Relaxed structures: Pm-3m ThRh3(100) on Fm-3m CaS(100)

1 cell of ThRh3(100) on 1 of CaS(100), with [001] along [011]; the film is strained by −1.8% and −1.8% in the plane and +1.8% along its normal. The learned potential PET-MAD placed the film on the substrate, for up to three pairs of terminations. DFT then relaxed up to 6 Å on each side of the interface, with the rest of the substrate held and the rest of the film rigid, and the same atoms of each slab alone.

The interface (7 Ca, 9 Rh, 7 S and 3 Th atoms), relaxed in r2SCAN+rVV10:
26
Lattice="4.0193 0 0 0 4.0193 0 0 0 43.2" pbc="T T F"
S 2.013 2.008 6.907
Ca 0.003 4.017 6.989
Ca 2.012 2.009 9.747
S 0.001 4.019 9.782
Ca 0 0 12.605
S 2.01 2.01 12.605
S 0 0 15.447
Ca 2.01 2.01 15.447
Ca 0 0 18.289
S 2.01 2.01 18.289
Ca 2.011 2.006 21.148
S 0.001 4.016 21.094
Ca 0.002 4.012 23.851
S 2.012 2.002 24.278
Rh 0.002 2.001 25.889
Rh 2.012 4.011 25.888
Rh 2.012 2.001 27.905
Th 0.002 4.01 27.964
Rh 0.002 2 30.014
Rh 2.012 4.01 30.014
Rh 2.012 2.001 32.068
Th 0.002 4.011 32.087
Rh 0.005 2.001 34.167
Rh 2.013 4.004 34.168
Rh 2.016 1.992 36.075
Th 0.005 4.007 36.277

The strained slab of Pm-3m ThRh3(100) alone (9 Rh and 3 Th atoms), relaxed in r2SCAN+rVV10:
12
Lattice="4.0193 0 0 0 4.0193 0 0 0 24" pbc="T T F"
Rh 0.002 2.002 6.82
Rh 2.015 4 6.82
Th 0.005 4.013 8.78
Rh 2.014 2.002 8.864
Rh 0.004 2.002 10.875
Rh 2.014 4.012 10.875
Rh 2.014 2.003 12.937
Th 0.003 4.013 12.956
Rh 0.006 2.002 15.036
Rh 2.015 4.006 15.037
Rh 2.018 1.994 16.944
Th 0.007 4.009 17.146

The interface (7 Ca, 9 Rh, 7 S and 3 Th atoms), relaxed in r2SCAN+rVV10:
26
Lattice="4.0193 0 0 0 4.0193 0 0 0 44.8" pbc="T T F"
S 2.013 2.008 7.258
Ca 0.003 4.017 7.34
Ca 2.012 2.009 10.098
S 0.001 4.019 10.133
Ca 0 0 12.956
S 2.01 2.01 12.956
S 0 0 15.798
Ca 2.01 2.01 15.798
Ca 0 0 18.64
S 2.01 2.01 18.64
S 0.001 0.004 21.48
Ca 2.011 2.014 21.455
Ca 0.003 0.008 24.345
S 2.012 2.018 24.27
Th 2.013 2.02 27.179
Rh 0.003 0.01 27.579
Rh 2.013 0.011 29.412
Rh 0.003 2.02 29.412
Rh 0.003 0.011 31.524
Th 2.013 2.022 31.465
Rh 2.013 0.014 33.563
Rh 0.003 2.019 33.562
Rh 0.003 0.013 35.615
Th 2.014 2.024 35.656
Rh 2.01 0.013 37.588
Rh 0.006 2.011 37.589

The strained slab of Pm-3m ThRh3(100) alone (9 Rh and 3 Th atoms), relaxed in r2SCAN+rVV10:
12
Lattice="4.0193 0 0 0 4.0193 0 0 0 24" pbc="T T F"
Th 2.012 2.022 6.871
Rh 0.002 0.011 7.035
Rh 2.012 0.011 8.948
Rh 0.002 2.02 8.948
Th 2.012 2.021 11.034
Rh 0.002 0.011 11.063
Rh 2.012 0.014 13.116
Rh 0.002 2.019 13.115
Rh 0.002 0.012 15.168
Th 2.014 2.024 15.209
Rh 2.01 0.013 17.141
Rh 0.005 2.011 17.143
